Relaxed structures: I41/a SrWO4(001) on Pca21 Bi2MoO6(100)

3 cells of SrWO4(001) on 1 of Bi2MoO6(100), with [100] along [001]; the film is strained by +1.2% and −0.2% in the plane and −0.3% along its normal. The learned potential PET-MAD placed the film on the substrate, for up to three pairs of terminations. DFT then relaxed up to 6 Å on each side of the interface, with the rest of the substrate held and the rest of the film rigid, and the same atoms of each slab alone.

The interface (28 Bi, 14 Mo, 168 O, 21 Sr and 21 W atoms), relaxed in r2SCAN+rVV10:
252
Lattice="5.4732 0 0 0 16.1837 0 0 0 53.76" pbc="T T F"
O 1.624 3.781 7.143
O 3.43 8.178 7.251
O 3.705 16.052 7.341
O 3.981 12.137 7.522
O 0.824 13.597 7.824
O 3.804 5.355 7.853
Bi 5.026 7.144 7.983
Bi 5.065 1.064 8.386
O 0.509 10.443 8.41
Mo 2.658 4.096 8.455
Mo 5.419 12.181 8.474
Bi 2.826 14.689 8.672
Bi 2.803 9.565 8.758
O 3.338 2.436 8.852
O 1.557 4.737 9.69
O 1.487 16.095 9.674
O 4.358 8.046 9.804
O 1.954 12.257 9.784
O 1.628 8.136 9.896
O 4.222 16.116 9.993
O 4.722 12.564 10.103
O 4.208 4.489 10.34
O 0.53 2.418 10.709
O 3.418 10.359 10.995
Bi 2.562 1.271 11.071
Bi 0.109 9.263 11.207
Mo 0.1 4.115 11.339
Bi 2.722 6.794 11.338
Mo 2.841 12.104 11.282
Bi 5.439 14.885 11.452
O 3.192 13.905 11.66
O 0.62 5.869 11.754
O 2.038 3.732 12.425
O 1.507 11.815 12.408
O 1.528 0.029 12.567
O 4.361 8.111 12.589
O 4.282 0.02 12.707
O 1.613 8.12 12.696
O 4.769 3.781 12.895
O 4.203 11.854 12.992
O 3.339 5.826 13.723
O 0.512 13.889 13.653
Bi 0.076 6.828 13.93
Bi 2.755 14.916 13.911
Mo 2.839 4.055 13.977
Bi 0.018 1.268 14.139
Bi 2.813 9.356 14.12
Mo 0.102 12.129 14.072
O 0.602 10.358 14.327
O 3.249 2.294 14.397
O 1.467 4.33 15.058
O 2.032 12.403 15.155
O 1.545 16.163 15.343
O 1.613 8.064 15.433
O 4.35 8.064 15.354
O 4.282 16.163 15.444
O 4.769 12.403 15.632
O 4.203 4.33 15.729
O 0.512 2.294 16.39
O 3.339 10.358 16.46
Bi 2.755 1.268 16.648
Bi 0.076 9.356 16.667
Mo 2.839 12.129 16.714
Mo 0.102 4.055 16.81
Bi 2.813 6.828 16.857
Bi 0.018 14.916 16.876
O 0.602 5.826 17.064
O 3.249 13.889 17.134
O 1.467 11.854 17.795
O 2.032 3.781 17.892
O 1.545 0.02 18.08
O 4.35 8.12 18.091
O 4.282 0.02 18.181
O 1.613 8.12 18.17
O 4.769 3.781 18.369
O 4.203 11.854 18.466
O 0.512 13.889 19.127
O 3.339 5.826 19.197
Bi 0.076 6.828 19.404
Bi 2.755 14.916 19.386
Mo 2.839 4.055 19.452
Mo 0.102 12.129 19.547
Bi 0.018 1.268 19.613
Bi 2.813 9.356 19.594
O 0.602 10.358 19.802
O 3.249 2.294 19.871
O 1.467 4.33 20.532
O 2.032 12.403 20.629
O 4.342 8.033 20.83
O 1.561 16.168 20.808
O 4.272 0.002 20.94
O 1.585 8.067 20.918
O 4.791 12.4 21.108
O 4.211 4.385 21.2
O 0.58 2.291 21.846
O 3.383 10.3 21.805
Bi 2.76 1.271 22.113
Bi 0.031 9.385 22.112
Mo 2.851 12.051 22.175
Bi 2.775 6.857 22.34
Mo 5.456 3.938 22.358
Bi 5.457 14.945 22.37
O 0.693 5.535 22.836
O 3.331 13.706 22.785
O 1.554 11.634 23.259
O 1.466 0.096 23.516
O 4.296 8.145 23.561
O 4.471 3.406 23.721
O 4.239 -0.001 23.759
O 1.581 8.043 23.756
O 4.393 11.338 23.991
O 1.717 3.276 24.128
O 3.497 5.632 24.416
O 0.585 13.822 24.414
Bi 0.216 1.339 25.032
Bi 5.375 6.789 24.982
Bi 2.704 15.001 25.015
Bi 2.858 9.328 25.054
Mo 5.404 12.305 25.116
Mo 2.819 4.127 25.252
O 1.107 11.323 25.999
O 1.663 0.286 26.137
O 3.573 2.784 26.133
O 4.029 7.946 26.219
O 4.226 12.979 26.235
O 1.717 5.011 26.326
O 1.197 8.543 26.706
O 4.383 15.796 26.799
O 4.424 5.092 26.945
O 4.061 10.35 27.027
O 0.826 2.72 27.123
O 1.327 13.98 27.113
W 5.367 9.346 27.746
W 0.019 14.873 27.92
Sr 2.723 1.35 28.043
W 5.437 4.023 27.986
Sr 2.727 6.725 27.99
Sr 2.661 12.115 28.024
O 0.731 10.531 28.776
O 4.725 8.139 28.88
O 4.616 13.687 28.924
O 0.898 5.167 28.997
O 0.745 16.099 28.982
O 4.421 3.034 29.075
O 1.973 8.143 29.933
O 1.861 2.761 29.957
O 3.489 5.407 29.977
O 3.461 10.704 29.965
O 1.914 13.544 29.983
O 3.474 16.102 29.957
Sr 5.425 1.376 30.93
W 2.709 4.057 30.871
Sr 5.466 6.723 30.911
W 2.7 9.419 30.94
Sr 5.429 12.115 30.884
W 2.705 14.826 30.944
O 3.951 3.29 31.901
O 1.455 4.801 31.902
O 3.988 8.66 31.918
O 1.392 10.189 31.888
O 3.99 14.05 31.915
O 1.438 15.604 31.93
O 3.992 0.589 32.873
O 1.419 2.094 32.873
O 3.992 5.984 32.873
O 1.419 7.488 32.873
O 3.992 11.378 32.873
O 1.419 12.883 32.873
W 2.706 1.341 33.862
Sr 5.442 4.038 33.871
W 2.706 6.736 33.862
Sr 5.442 9.432 33.871
W 2.706 12.131 33.862
Sr 5.442 14.827 33.871
O 1.919 0.092 34.865
O 3.495 2.586 34.87
O 1.919 5.486 34.865
O 3.495 7.98 34.87
O 1.919 10.881 34.865
O 3.495 13.375 34.87
O 4.655 0.091 35.823
O 0.759 2.584 35.82
O 4.655 5.486 35.823
O 0.759 7.979 35.82
O 4.655 10.88 35.823
O 0.759 13.373 35.82
W 5.441 1.341 36.827
Sr 2.706 4.038 36.818
W 5.441 6.735 36.827
Sr 2.706 9.433 36.818
W 5.441 12.13 36.827
Sr 2.706 14.827 36.818
O 1.253 0.587 37.818
O 4.155 2.095 37.816
O 1.253 5.981 37.818
O 4.155 7.489 37.816
O 1.253 11.376 37.818
O 4.155 12.884 37.816
O 1.255 3.286 38.778
O 4.156 4.791 38.777
O 1.255 8.681 38.778
O 4.156 10.186 38.777
O 1.255 14.075 38.778
O 4.156 15.58 38.777
Sr 2.705 1.34 39.775
W 5.442 4.039 39.767
Sr 2.705 6.735 39.775
W 5.442 9.433 39.767
Sr 2.705 12.13 39.775
W 5.442 14.828 39.767
O 4.656 2.789 40.769
O 0.758 5.283 40.774
O 4.656 8.184 40.769
O 0.758 10.677 40.774
O 4.656 13.578 40.769
O 0.758 16.072 40.774
O 1.925 2.782 41.752
O 3.488 5.294 41.753
O 1.925 8.177 41.752
O 3.488 10.688 41.753
O 1.925 13.571 41.752
O 3.488 16.083 41.753
Sr 5.443 1.341 42.739
W 2.706 4.038 42.748
Sr 5.443 6.736 42.739
W 2.706 9.433 42.748
Sr 5.443 12.13 42.739
W 2.706 14.827 42.748
O 3.981 3.227 43.706
O 1.433 4.854 43.708
O 3.981 8.621 43.706
O 1.433 10.249 43.708
O 3.981 14.016 43.706
O 1.433 15.644 43.708
O 4.011 0.472 44.696
O 1.409 2.217 44.682
O 4.011 5.866 44.696
O 1.409 7.612 44.682
O 4.011 11.261 44.696
O 1.409 13.006 44.682
W 2.707 1.346 45.6
Sr 5.445 4.04 45.647
W 2.707 6.741 45.6
Sr 5.445 9.434 45.647
W 2.707 12.135 45.6
Sr 5.445 14.829 45.647
O 1.844 0.175 46.598
O 3.561 2.524 46.598
O 1.844 5.569 46.598
O 3.561 7.918 46.598
O 1.844 10.964 46.598
O 3.561 13.313 46.598

The strained slab of I41/a SrWO4(001) alone (84 O, 21 Sr and 21 W atoms), relaxed in r2SCAN+rVV10:
126
Lattice="5.4732 0 0 0 16.1837 0 0 0 33.6" pbc="T T F"
O 1.138 3.19 7.027
O 4.27 4.886 7.027
O 1.138 8.584 7.027
O 4.27 10.281 7.027
O 1.138 13.979 7.027
O 4.27 15.675 7.027
Sr 2.706 1.342 7.981
W 5.442 4.039 8.037
Sr 2.706 6.737 7.981
W 5.442 9.434 8.037
Sr 2.706 12.131 7.981
W 5.442 14.828 8.037
O 4.559 2.754 8.96
O 0.854 5.326 8.956
O 4.559 8.149 8.96
O 0.854 10.721 8.956
O 4.559 13.543 8.96
O 0.854 16.115 8.956
O 1.888 2.773 9.91
O 3.525 5.306 9.912
O 1.888 8.167 9.91
O 3.525 10.7 9.912
O 1.888 13.562 9.91
O 3.525 16.095 9.912
Sr 5.444 1.341 10.898
W 2.707 4.038 10.88
Sr 5.444 6.735 10.898
W 2.707 9.432 10.88
Sr 5.444 12.13 10.898
W 2.707 14.827 10.88
O 3.963 3.265 11.884
O 1.451 4.809 11.883
O 3.963 8.659 11.884
O 1.451 10.204 11.883
O 3.963 14.054 11.884
O 1.451 15.598 11.883
O 3.994 0.587 12.859
O 1.421 2.092 12.858
O 3.994 5.981 12.859
O 1.421 7.486 12.858
O 3.994 11.376 12.859
O 1.421 12.881 12.858
W 2.708 1.339 13.848
W 2.708 6.734 13.848
W 2.708 12.129 13.848
Sr 5.444 4.035 13.857
Sr 5.444 9.43 13.857
Sr 5.444 14.825 13.857
O 1.922 0.089 14.851
O 3.497 2.583 14.855
O 1.922 5.484 14.851
O 3.497 7.978 14.855
O 1.922 10.879 14.851
O 3.497 13.373 14.855
O 4.658 0.089 15.809
O 0.762 2.582 15.805
O 4.658 5.484 15.809
O 0.762 7.977 15.805
O 4.658 10.878 15.809
O 0.762 13.371 15.805
W 5.444 1.338 16.812
Sr 2.708 4.036 16.804
W 5.444 6.733 16.812
Sr 2.708 9.431 16.804
W 5.444 12.128 16.812
Sr 2.708 14.825 16.804
O 1.255 0.585 17.804
O 4.158 2.092 17.801
O 1.255 5.979 17.804
O 4.158 7.487 17.801
O 1.255 11.374 17.804
O 4.158 12.882 17.801
O 1.257 3.284 18.763
O 4.158 4.789 18.763
O 1.257 8.679 18.763
O 4.158 10.184 18.763
O 1.257 14.073 18.763
O 4.158 15.578 18.763
Sr 2.708 1.338 19.761
W 5.445 4.037 19.753
Sr 2.708 6.733 19.761
W 5.445 9.431 19.753
Sr 2.708 12.127 19.761
W 5.445 14.826 19.753
O 4.658 2.787 20.755
O 0.761 5.281 20.76
O 4.658 8.181 20.755
O 0.761 10.675 20.76
O 4.658 13.576 20.755
O 0.761 16.07 20.76
O 1.928 2.78 21.737
O 3.49 5.292 21.739
O 1.928 8.175 21.737
O 3.49 10.686 21.739
O 1.928 13.569 21.737
O 3.49 16.081 21.739
Sr 5.445 1.339 22.725
W 2.708 4.036 22.734
Sr 5.445 6.734 22.725
W 2.708 9.431 22.734
Sr 5.445 12.128 22.725
W 2.708 14.825 22.734
O 3.984 3.225 23.692
O 1.435 4.852 23.694
O 3.984 8.619 23.692
O 1.435 10.247 23.694
O 3.984 14.014 23.692
O 1.435 15.642 23.694
O 4.013 0.47 24.681
O 1.412 2.215 24.668
O 4.013 5.864 24.681
O 1.412 7.61 24.668
O 4.013 11.259 24.681
O 1.412 13.004 24.668
W 2.709 1.344 25.585
Sr 5.447 4.037 25.633
W 2.709 6.739 25.585
Sr 5.447 9.432 25.633
W 2.709 12.133 25.585
Sr 5.447 14.827 25.633
O 1.847 0.173 26.584
O 3.563 2.522 26.584
O 1.847 5.567 26.584
O 3.563 7.916 26.584
O 1.847 10.962 26.584
O 3.563 13.311 26.584

The interface (28 Bi, 14 Mo, 168 O, 21 Sr and 21 W atoms), relaxed in r2SCAN+rVV10:
252
Lattice="5.4732 0 0 0 16.1837 0 0 0 53.76" pbc="T T F"
O 1.388 3.936 7.156
O 3.586 8.004 7.237
O 0.902 16.088 7.269
O 3.848 11.896 7.619
O 0.733 13.335 7.573
O 3.807 5.182 7.85
Bi 5.079 6.893 8.064
Bi 2.241 14.816 8.136
Mo 2.512 4.048 8.435
Mo 5.298 12.094 8.523
Bi 0.128 1.257 8.727
Bi 2.868 9.384 8.731
O 0.443 10.417 8.699
O 2.944 2.338 8.773
O 1.526 4.748 9.756
O 4.346 7.994 9.817
O 1.915 12.646 9.774
O 1.549 16.076 9.838
O 1.623 8.059 9.936
O 4.31 16.15 9.893
O 4.697 12.695 10.099
O 4.221 4.329 10.313
O 0.606 2.365 10.815
O 3.387 10.49 10.81
Bi 2.805 1.182 11.154
Bi 0.122 9.237 11.194
Mo 2.813 12.214 11.223
Mo 0.114 4.093 11.351
Bi 2.712 6.739 11.393
Bi 5.445 14.879 11.423
O 0.563 5.871 11.769
O 3.238 13.934 11.765
O 1.498 11.825 12.341
O 2.051 3.772 12.43
O 1.563 0.031 12.593
O 4.346 8.113 12.595
O 4.282 0.02 12.715
O 1.613 8.12 12.704
O 4.769 3.781 12.903
O 4.203 11.854 13
O 3.339 5.826 13.731
O 0.512 13.889 13.661
Bi 0.076 6.828 13.938
Bi 2.755 14.916 13.919
Mo 2.839 4.055 13.986
Bi 0.018 1.268 14.147
Bi 2.813 9.356 14.128
Mo 0.102 12.129 14.081
O 0.602 10.358 14.335
O 3.249 2.294 14.405
O 1.467 4.33 15.066
O 2.032 12.403 15.163
O 1.613 8.064 15.441
O 4.35 8.064 15.362
O 1.545 16.163 15.351
O 4.282 16.163 15.452
O 4.769 12.403 15.64
O 4.203 4.33 15.737
O 0.512 2.294 16.398
O 3.339 10.358 16.468
Bi 2.755 1.268 16.657
Bi 0.076 9.356 16.675
Mo 2.839 12.129 16.723
Mo 0.102 4.055 16.818
Bi 2.813 6.828 16.865
Bi 0.018 14.916 16.884
O 0.602 5.826 17.072
O 3.249 13.889 17.142
O 1.467 11.854 17.803
O 2.032 3.781 17.9
O 1.545 0.02 18.088
O 4.35 8.12 18.099
O 4.282 0.02 18.189
O 1.613 8.12 18.178
O 4.769 3.781 18.378
O 4.203 11.854 18.474
O 0.512 13.889 19.135
O 3.339 5.826 19.205
Bi 0.076 6.828 19.412
Bi 2.755 14.916 19.394
Mo 2.839 4.055 19.46
Bi 0.018 1.268 19.621
Bi 2.813 9.356 19.602
Mo 0.102 12.129 19.555
O 0.602 10.358 19.81
O 3.249 2.294 19.879
O 1.467 4.33 20.54
O 2.032 12.403 20.637
O 1.53 0.013 20.833
O 4.343 0.023 20.901
O 1.635 8.078 20.87
O 4.285 8.087 20.874
O 4.803 12.378 21.123
O 4.184 4.292 21.22
O 3.296 14.19 22.131
Bi 2.739 1.24 22.243
O 0.548 6.011 22.25
Bi 2.772 6.837 22.211
Mo 2.859 12.414 22.212
Bi 0.027 14.904 22.22
O 0.581 2.465 22.267
Mo 0.061 4.236 22.349
Bi 5.456 9.387 22.268
O 3.379 10.638 22.458
O 1.559 12.57 23.366
O 1.597 8.034 23.579
O 4.354 16.105 23.619
O 1.548 0.01 23.675
O 1.896 4.408 23.731
O 4.282 8.122 23.726
O 4.703 4.332 23.903
O 4.406 12.897 24.006
O 0.561 10.432 24.397
O 3.407 2.259 24.493
Bi 5.362 1.342 24.93
Bi 0.179 6.819 24.866
Bi 2.881 14.989 25.033
Bi 2.612 9.388 25.087
Mo 5.451 11.977 25.126
Mo 2.842 3.928 25.151
O 3.345 5.528 25.806
O 1.12 13.026 25.982
O 4.122 0.19 26.234
O 1.318 8.075 26.189
O 4.247 11.319 26.232
O 1.641 3.251 26.263
O 1.245 15.809 26.688
O 4.313 3.236 26.826
O 4.197 8.552 26.772
O 1.323 10.453 27.017
O 4.088 13.978 26.981
O 0.727 5.511 27.101
W 5.382 15.005 27.701
W 0.019 9.427 27.751
Sr 2.718 1.446 27.921
W 5.395 4.171 27.936
Sr 2.66 6.813 27.936
Sr 2.681 12.231 27.99
O 0.738 13.812 28.734
O 4.72 0.004 28.848
O 4.663 10.584 28.821
O 0.822 2.942 28.884
O 0.707 8.241 28.876
O 4.36 5.13 29.032
O 1.973 0.019 29.866
O 3.452 2.75 29.909
O 1.799 5.363 29.857
O 3.422 8.196 29.905
O 1.937 10.791 29.922
O 3.465 13.634 29.92
Sr 5.448 1.428 30.848
W 2.684 4.107 30.798
Sr 5.427 12.203 30.812
Sr 5.404 6.801 30.858
W 2.696 9.496 30.886
W 2.689 14.923 30.878
O 1.434 3.359 31.828
O 3.921 4.881 31.828
O 3.994 10.27 31.845
O 1.375 14.153 31.819
O 1.409 8.742 31.869
O 3.964 15.686 31.868
O 1.402 0.669 32.806
O 3.975 2.174 32.806
O 1.402 6.064 32.806
O 3.975 7.568 32.806
O 1.402 11.458 32.806
O 3.975 12.963 32.806
W 2.689 1.421 33.796
Sr 5.425 4.12 33.804
W 2.689 6.816 33.796
Sr 5.425 9.514 33.804
W 2.689 12.21 33.796
Sr 5.425 14.909 33.804
O 3.479 0.177 34.803
O 1.903 2.671 34.798
O 3.479 5.572 34.803
O 1.903 8.066 34.798
O 3.479 10.966 34.803
O 1.903 13.46 34.798
O 0.743 0.178 35.753
O 4.639 2.672 35.757
O 0.743 5.573 35.753
O 4.639 8.066 35.757
O 0.743 10.968 35.753
O 4.639 13.461 35.757
W 5.425 1.422 36.76
Sr 2.689 4.119 36.752
W 5.425 6.817 36.76
Sr 2.689 9.514 36.752
W 5.425 12.211 36.76
Sr 2.689 14.908 36.752
O 4.139 0.668 37.749
O 4.139 6.063 37.749
O 4.139 11.457 37.749
O 1.236 2.176 37.751
O 1.236 7.571 37.751
O 1.236 12.965 37.751
O 4.139 3.366 38.711
O 1.238 4.871 38.711
O 4.139 8.761 38.711
O 1.238 10.265 38.711
O 4.139 14.155 38.711
O 1.238 15.66 38.711
Sr 2.689 1.422 39.709
W 5.426 4.119 39.7
Sr 2.689 6.817 39.709
W 5.426 9.513 39.7
Sr 2.689 12.211 39.709
W 5.426 14.908 39.7
O 0.742 2.874 40.708
O 4.639 5.368 40.703
O 0.742 8.269 40.708
O 4.639 10.763 40.703
O 0.742 13.664 40.708
O 4.639 16.158 40.703
O 3.472 2.864 41.687
O 1.909 5.375 41.685
O 3.472 8.258 41.687
O 1.909 10.77 41.685
O 3.472 13.653 41.687
O 1.909 16.164 41.685
Sr 5.426 1.421 42.673
W 2.689 4.119 42.682
Sr 5.426 6.816 42.673
W 2.689 9.514 42.682
Sr 5.426 12.21 42.673
W 2.689 14.908 42.682
O 1.417 3.303 43.642
O 3.965 4.93 43.64
O 1.417 8.697 43.642
O 3.965 10.325 43.64
O 1.417 14.092 43.642
O 3.965 15.72 43.64
O 1.393 0.545 44.616
O 3.994 2.291 44.629
O 1.393 5.94 44.616
O 3.994 7.686 44.629
O 1.393 11.335 44.616
O 3.994 13.08 44.629
W 2.69 1.417 45.533
W 2.69 6.811 45.533
W 2.69 12.206 45.533
Sr 5.429 4.118 45.581
Sr 5.429 9.512 45.581
Sr 5.429 14.907 45.581
O 3.544 0.239 46.531
O 1.828 2.588 46.532
O 3.544 5.634 46.531
O 1.828 7.983 46.532
O 3.544 11.028 46.531
O 1.828 13.377 46.532

The interface (28 Bi, 14 Mo, 168 O, 21 Sr and 21 W atoms), relaxed in r2SCAN+rVV10:
252
Lattice="5.4732 0 0 0 16.1837 0 0 0 56" pbc="T T F"
O 0.641 2.631 7.099
O 3.973 4.407 7.145
Bi 2.608 1.427 8.035
Mo 5.419 3.985 7.998
O 0.845 5.534 8.191
Bi 2.945 6.802 8.23
O 1.353 0.148 9.105
O 2.049 3.17 9.245
O 4.317 8.051 9.306
O 3.936 0.397 9.371
O 1.659 8 9.382
O 4.774 3.413 9.588
O 4.006 11.87 9.754
O 0.697 13.583 9.896
O 3.322 5.587 9.963
Bi 2.605 14.966 10.367
Bi 0.158 6.933 10.583
Bi 5.423 1.206 10.721
Mo 2.899 3.902 10.703
Bi 2.876 9.364 10.705
Mo 5.433 12.153 10.689
O 0.657 10.473 10.848
O 3.328 2.275 11.335
O 1.552 4.372 11.71
O 2 12.529 11.86
O 1.579 16.036 11.931
O 4.366 8.083 12.015
O 1.621 8.087 12.075
O 4.278 16.048 12.076
O 4.264 4.445 12.313
O 4.766 12.605 12.29
O 0.501 2.339 13.028
O 3.389 10.415 13.011
Bi 2.804 1.132 13.32
Bi 0.058 9.381 13.334
Mo 2.824 12.169 13.351
Mo 0.102 4.055 13.479
Bi 2.813 6.828 13.527
Bi 0.018 14.916 13.545
O 0.602 5.826 13.734
O 3.249 13.889 13.804
O 1.467 11.854 14.465
O 2.032 3.781 14.562
O 1.545 0.02 14.75
O 1.613 8.12 14.84
O 4.35 8.12 14.761
O 4.282 0.02 14.851
O 4.769 3.781 15.039
O 4.203 11.854 15.136
O 0.512 13.889 15.797
O 3.339 5.826 15.867
Mo 2.839 4.055 16.121
Bi 0.076 6.828 16.074
Bi 2.755 14.916 16.055
Mo 0.102 12.129 16.216
Bi 0.018 1.268 16.283
Bi 2.813 9.356 16.264
O 3.249 2.294 16.541
O 0.602 10.358 16.471
O 1.467 4.33 17.202
O 2.032 12.403 17.299
O 4.35 8.064 17.498
O 1.545 16.163 17.487
O 1.613 8.064 17.577
O 4.282 16.163 17.588
O 4.769 12.403 17.776
O 4.203 4.33 17.873
O 0.512 2.294 18.534
O 3.339 10.358 18.604
Bi 2.755 1.268 18.792
Bi 0.076 9.356 18.811
Mo 2.839 12.129 18.858
Mo 0.102 4.055 18.954
Bi 2.813 6.828 19.001
Bi 0.018 14.916 19.02
O 0.602 5.826 19.208
O 3.249 13.889 19.278
O 1.467 11.854 19.939
O 2.032 3.781 20.036
O 1.545 0.02 20.224
O 4.35 8.12 20.235
O 4.282 0.02 20.325
O 1.613 8.12 20.314
O 4.769 3.781 20.513
O 4.203 11.854 20.61
O 3.339 5.826 21.341
O 0.512 13.889 21.271
Bi 0.042 6.834 21.523
Bi 2.697 14.777 21.533
Mo 2.808 4.054 21.61
Bi 2.78 9.373 21.739
Mo 0.078 12.153 21.731
Bi 0.046 1.085 21.751
O 3.255 2.355 22.076
O 0.642 10.419 22.059
O 1.481 4.419 22.733
O 1.991 12.619 22.847
O 4.338 8.098 22.983
O 1.53 15.959 23.04
O 1.598 8.11 23.064
O 4.296 15.978 23.122
O 4.689 12.507 23.197
O 4.236 4.437 23.434
O 0.653 2.289 23.866
O 3.365 10.425 24.261
Bi 2.753 1.06 24.411
Bi 0.114 9.32 24.374
Mo 2.664 12.093 24.445
Mo 0.024 3.828 24.47
Bi 2.876 6.885 24.45
Bi 5.412 14.847 24.619
O 0.804 5.287 25.262
O 3.467 13.441 25.272
O 1.229 11.808 25.369
O 4.392 7.912 25.657
O 4.208 0.04 25.841
O 1.321 0.103 25.759
O 4.58 3.055 25.827
O 1.548 7.932 25.778
O 1.904 2.844 26.299
O 3.514 5.394 26.475
Bi 0.198 6.73 26.874
Bi 0.042 1.287 26.989
Mo 2.808 4.004 27.331
O 1.531 4.727 28.318
O 3.947 3.189 28.423
O 4.133 0.338 29.209
O 1.566 1.841 29.211
O 4.032 6.078 29.244
O 1.524 7.626 29.219
O 3.976 11.213 29.32
O 1.645 12.915 29.327
W 2.897 1.191 30.186
Sr 0.055 3.99 30.196
W 2.735 6.772 30.221
Sr 0.039 9.434 30.278
W 2.814 12.067 30.332
Sr 0.122 14.703 30.276
O 2.088 16.094 31.146
O 3.622 2.481 31.202
O 1.98 5.466 31.198
O 3.57 8.045 31.177
O 1.919 10.796 31.261
O 3.713 13.343 31.252
O 0.86 2.549 32.17
O 4.748 5.412 32.179
O 0.832 7.957 32.17
O 4.717 10.813 32.212
O 0.915 13.331 32.215
O 4.813 16.176 32.172
Sr 2.808 3.976 33.132
W 0.081 1.287 33.159
W 0.072 6.672 33.158
Sr 2.793 9.37 33.181
W 0.078 12.072 33.175
Sr 2.838 14.777 33.175
O 1.361 0.526 34.144
O 4.27 2.044 34.142
O 1.351 5.91 34.144
O 4.276 7.441 34.15
O 1.324 11.288 34.18
O 4.3 12.855 34.174
O 1.363 3.227 35.125
O 4.264 4.732 35.125
O 1.363 8.621 35.125
O 4.264 10.126 35.125
O 1.363 14.016 35.125
O 4.264 15.521 35.125
Sr 2.814 1.281 36.123
W 0.077 3.979 36.114
Sr 2.814 6.676 36.123
W 0.077 9.374 36.114
Sr 2.814 12.07 36.123
W 0.077 14.768 36.114
O 4.764 2.729 37.117
O 0.867 5.223 37.122
O 4.764 8.124 37.117
O 0.867 10.618 37.122
O 4.764 13.519 37.117
O 0.867 16.013 37.122
O 2.027 2.729 38.075
O 3.604 5.222 38.072
O 2.027 8.124 38.075
O 3.604 10.617 38.072
O 2.027 13.518 38.075
O 3.604 16.011 38.072
Sr 0.077 1.281 39.07
W 2.813 3.978 39.078
Sr 0.077 6.676 39.07
W 2.813 9.373 39.078
Sr 0.077 12.07 39.07
W 2.813 14.768 39.078
O 4.098 3.225 40.07
O 1.527 4.732 40.067
O 4.098 8.619 40.07
O 1.527 10.127 40.067
O 4.098 14.014 40.07
O 1.527 15.521 40.067
O 4.1 0.53 41.03
O 1.527 2.034 41.029
O 4.1 5.924 41.03
O 1.527 7.429 41.029
O 4.1 11.319 41.03
O 1.527 12.823 41.029
W 2.814 1.282 42.019
Sr 0.077 3.978 42.027
W 2.814 6.677 42.019
Sr 0.077 9.373 42.027
W 2.814 12.071 42.019
Sr 0.077 14.767 42.027
O 2.028 0.032 43.021
O 3.603 2.526 43.026
O 2.028 5.427 43.021
O 3.603 7.921 43.026
O 2.028 10.821 43.021
O 3.603 13.315 43.026
O 4.77 0.025 44.004
O 0.86 2.537 44.005
O 4.77 5.42 44.004
O 0.86 7.932 44.005
O 4.77 10.815 44.004
O 0.86 13.326 44.005
W 0.077 1.282 45
Sr 2.814 3.979 44.991
W 0.077 6.676 45
Sr 2.814 9.374 44.991
W 0.077 12.071 45
Sr 2.814 14.768 44.991
O 1.353 0.47 45.958
O 4.278 2.098 45.96
O 1.353 5.865 45.958
O 4.278 7.492 45.96
O 1.353 11.259 45.958
O 4.278 12.887 45.96
O 1.383 3.11 46.948
O 4.255 4.855 46.934
O 1.383 8.504 46.948
O 4.255 10.25 46.934
O 1.383 13.899 46.948
O 4.255 15.644 46.934
Sr 2.817 1.283 47.899
W 0.079 3.984 47.852
Sr 2.817 6.678 47.899
W 0.079 9.379 47.852
Sr 2.817 12.072 47.899
W 0.079 14.773 47.852
O 0.933 5.162 48.85
O 0.933 10.556 48.85
O 0.933 15.951 48.85
O 4.689 2.813 48.85
O 4.689 8.207 48.85
O 4.689 13.602 48.85
